Relaxed surfaces of Y2Ni2In (P4/mbm)

Miller indices refer to the conventional cell with roughly a = 7.3 Å, c = 3.7 Å. A slab's termination, or an adsorbate's site, needn't be the most stable one. Unless it was free, the lattice is the bulk crystal's, which may come from another functional.

A (211) slab (16 In, 32 Ni and 32 Y atoms), relaxed in r2SCAN:
80
Lattice="10.3838 0 0 5.1462 15.6366 0 0 0 25.0944" pbc="T T F"
In 1.09 0.41 7.898
Y 13.773 14.957 8.55
Y 11.322 7.17 8.56
Ni 8.49 7.454 8.747
Ni 6.887 11.548 8.844
Y 8.557 13.914 8.791
Ni 10.999 15.282 8.754
Ni 4.372 3.77 8.86
In 8.999 4.784 8.873
Y 5.977 6.126 8.859
In 11.549 12.598 8.89
Y 1.578 3.426 8.963
Y 4.143 11.216 8.993
Ni 9.636 1.978 9.117
Ni 5.769 13.638 9.093
Y 6.786 2.396 9.331
Ni 3.126 5.683 9.34
Ni 12.07 9.973 9.314
Y 9.327 10.18 9.334
In 3.808 1.265 9.896
In 6.402 9.097 9.989
Ni 8.425 0.72 10.845
Ni 7.024 4.609 10.897
Y 3.426 8.029 10.886
Ni 10.994 8.498 10.853
Ni 9.602 12.395 10.898
Y 0.836 0.178 10.982
In 11.602 5.635 11.337
Y 8.612 7.004 11.289
In 14.183 13.443 11.294
Y 11.212 14.83 11.288
Y 4.23 4.236 11.444
Y 6.772 12.115 11.401
Ni 5.771 6.655 11.532
Ni 8.402 14.466 11.481
Ni 1.822 2.78 11.63
Ni 4.388 10.58 11.612
Y 9.408 3.237 11.763
Y 11.967 11.081 11.811
In 8.971 9.985 12.528
In 6.468 2.143 12.566
Y 3.472 1.046 13.283
Y 6.031 8.891 13.331
Ni 0.666 1.547 13.483
Ni 3.232 9.348 13.465
Ni 9.667 5.473 13.563
Ni 12.183 13.299 13.614
Y 8.667 0.013 13.694
Y 11.208 7.892 13.65
Y 6.826 5.124 13.805
In 3.836 6.493 13.758
Y 9.372 12.935 13.806
In 6.402 14.322 13.801
Y 4.219 11.95 14.113
Ni 4.444 3.63 14.241
Y 1.629 4.098 14.208
Ni 8.414 7.519 14.198
Ni 7.013 11.407 14.25
Ni 10.983 15.369 14.196
In 9.036 3.031 15.106
In 11.63 10.862 15.198
Y 6.112 1.947 15.76
Ni 3.369 2.155 15.78
Ni 12.313 6.445 15.754
Y 8.653 9.732 15.763
Ni 5.802 10.15 15.977
Ni 14.816 14.127 16.001
Y 0.911 0.912 16.101
Y 3.477 8.701 16.131
Y 9.461 6.001 16.235
In 6.44 7.343 16.222
Ni 11.066 8.358 16.234
In 9.036 15.166 16.205
Ni 8.551 0.58 16.25
Ni 6.948 4.673 16.348
Ni 9.586 12.483 16.34
Y 12.028 13.851 16.303
Y 4.116 4.958 16.535
Y 6.812 12.807 16.544
In 3.965 11.717 17.196

A (211) slab with O added as an adsorbate (16 In, 32 Ni, 1 O and 32 Y atoms), relaxed in r2SCAN with the first 41 atoms held:
81
Lattice="10.3838 0 0 5.1462 15.6366 0 0 0 25.0944" pbc="T T F"
In 1.09 0.41 6.648
Y 11.322 7.17 7.31
Y 13.773 14.957 7.3
Ni 8.49 7.454 7.497
Y 8.557 13.914 7.541
Ni 10.999 15.282 7.504
Ni 4.372 3.77 7.61
In 8.999 4.784 7.623
Y 5.977 6.126 7.609
Ni 6.887 11.548 7.594
In 11.549 12.598 7.64
Y 1.578 3.426 7.713
Y 4.143 11.216 7.743
Ni 5.769 13.638 7.843
Ni 9.636 1.978 7.867
Y 6.786 2.396 8.081
Ni 3.126 5.683 8.09
Ni 12.07 9.973 8.064
Y 9.327 10.18 8.084
In 3.808 1.265 8.646
In 6.402 9.097 8.739
Ni 8.425 0.72 9.595
Ni 7.024 4.609 9.647
Y 3.426 8.029 9.636
Ni 10.994 8.498 9.603
Ni 9.602 12.395 9.648
Y 0.836 0.178 9.732
Y 8.612 7.004 10.039
In 14.183 13.443 10.044
Y 11.212 14.83 10.038
In 11.602 5.635 10.087
Y 4.23 4.236 10.194
Y 6.772 12.115 10.151
Ni 8.402 14.466 10.231
Ni 5.771 6.655 10.282
Ni 1.822 2.78 10.38
Ni 4.388 10.58 10.362
Y 9.408 3.237 10.513
Y 11.967 11.081 10.561
In 6.468 2.143 11.316
In 8.971 9.985 11.278
Y 3.469 1.019 11.996
Y 6.034 8.899 12.068
Ni 0.673 1.529 12.237
Ni 3.245 9.339 12.221
Ni 9.671 5.485 12.279
Y 8.661 0.009 12.441
Y 11.23 7.909 12.393
Ni 12.181 13.303 12.369
Y 9.383 12.934 12.543
Y 6.855 5.129 12.603
In 3.862 6.464 12.554
In 6.4 14.318 12.553
Ni 4.393 3.591 12.908
Y 1.612 4.093 12.948
Ni 8.454 7.558 12.878
Y 4.224 11.949 12.858
Ni 7.018 11.412 12.994
Ni 10.978 15.368 12.955
In 9.01 3.027 13.835
In 11.654 10.876 13.947
Ni 3.26 2.094 14.394
Ni 12.295 6.473 14.476
Y 8.68 9.752 14.499
Y 6.071 2.023 14.709
Ni 5.824 10.116 14.725
Ni 14.815 14.115 14.75
Y 0.874 0.9 14.862
In 6.471 7.354 14.939
Y 3.498 8.694 14.892
In 9.021 15.156 14.923
Ni 8.531 0.573 14.979
Y 9.484 6.01 14.956
Ni 11.084 8.403 14.975
Ni 9.592 12.489 15.079
Y 12.031 13.858 15.056
Ni 6.98 4.829 15.257
Y 6.815 12.793 15.292
Y 4.105 4.805 15.406
In 3.981 11.706 15.941
O 5.73 3.636 16.035

A (211) slab with O added as an adsorbate (16 In, 32 Ni, 1 O and 32 Y atoms), relaxed in r2SCAN with the first 41 atoms held:
81
Lattice="10.3838 0 0 5.1462 15.6366 0 0 0 25.0944" pbc="T T F"
In 1.09 0.41 6.648
Y 11.322 7.17 7.31
Y 13.773 14.957 7.3
Ni 8.49 7.454 7.497
Y 8.557 13.914 7.541
Ni 10.999 15.282 7.504
Ni 4.372 3.77 7.61
In 8.999 4.784 7.623
Y 5.977 6.126 7.609
Ni 6.887 11.548 7.594
In 11.549 12.598 7.64
Y 1.578 3.426 7.713
Y 4.143 11.216 7.743
Ni 5.769 13.638 7.843
Ni 9.636 1.978 7.867
Y 6.786 2.396 8.081
Ni 3.126 5.683 8.09
Ni 12.07 9.973 8.064
Y 9.327 10.18 8.084
In 3.808 1.265 8.646
In 6.402 9.097 8.739
Ni 8.425 0.72 9.595
Ni 7.024 4.609 9.647
Y 3.426 8.029 9.636
Ni 10.994 8.498 9.603
Ni 9.602 12.395 9.648
Y 0.836 0.178 9.732
Y 8.612 7.004 10.039
In 14.183 13.443 10.044
Y 11.212 14.83 10.038
In 11.602 5.635 10.087
Y 4.23 4.236 10.194
Y 6.772 12.115 10.151
Ni 8.402 14.466 10.231
Ni 5.771 6.655 10.282
Ni 1.822 2.78 10.38
Ni 4.388 10.58 10.362
Y 9.408 3.237 10.513
Y 11.967 11.081 10.561
In 6.468 2.143 11.316
In 8.971 9.985 11.278
Y 3.469 1.069 12.027
Y 6.069 8.883 12.103
Ni 0.659 1.531 12.196
Ni 9.671 5.476 12.244
Ni 3.258 9.333 12.207
Y 11.212 7.888 12.413
Ni 12.172 13.296 12.358
Y 13.813 15.624 12.436
Y 6.828 5.153 12.53
In 3.857 6.488 12.492
Y 9.367 12.939 12.568
In 6.399 14.401 12.651
Y 4.233 11.952 12.87
Ni 10.966 15.376 12.949
Ni 4.464 3.639 13.013
Y 1.606 4.094 13.043
Ni 7.036 11.397 13.015
Ni 8.471 7.402 13.081
In 8.843 2.97 13.63
In 11.633 10.846 13.973
Ni 3.467 2.125 14.545
Ni 12.45 6.511 14.492
Y 8.679 9.713 14.519
Y 6.108 1.919 14.568
Ni 5.837 10.147 14.761
Ni 14.824 14.137 14.762
O 10.822 3.625 14.932
Y 3.524 8.729 14.886
Ni 8.565 0.562 14.972
Y 0.857 1.418 14.968
Ni 6.994 4.671 15.038
In 6.529 7.317 15.011
Ni 11.085 8.314 14.978
Y 12.017 13.847 15.038
In 8.977 15.17 14.958
Y 9.749 5.596 15.066
Ni 9.561 12.495 15.099
Y 4.185 4.971 15.289
Y 6.8 12.8 15.325
In 3.955 11.743 15.952
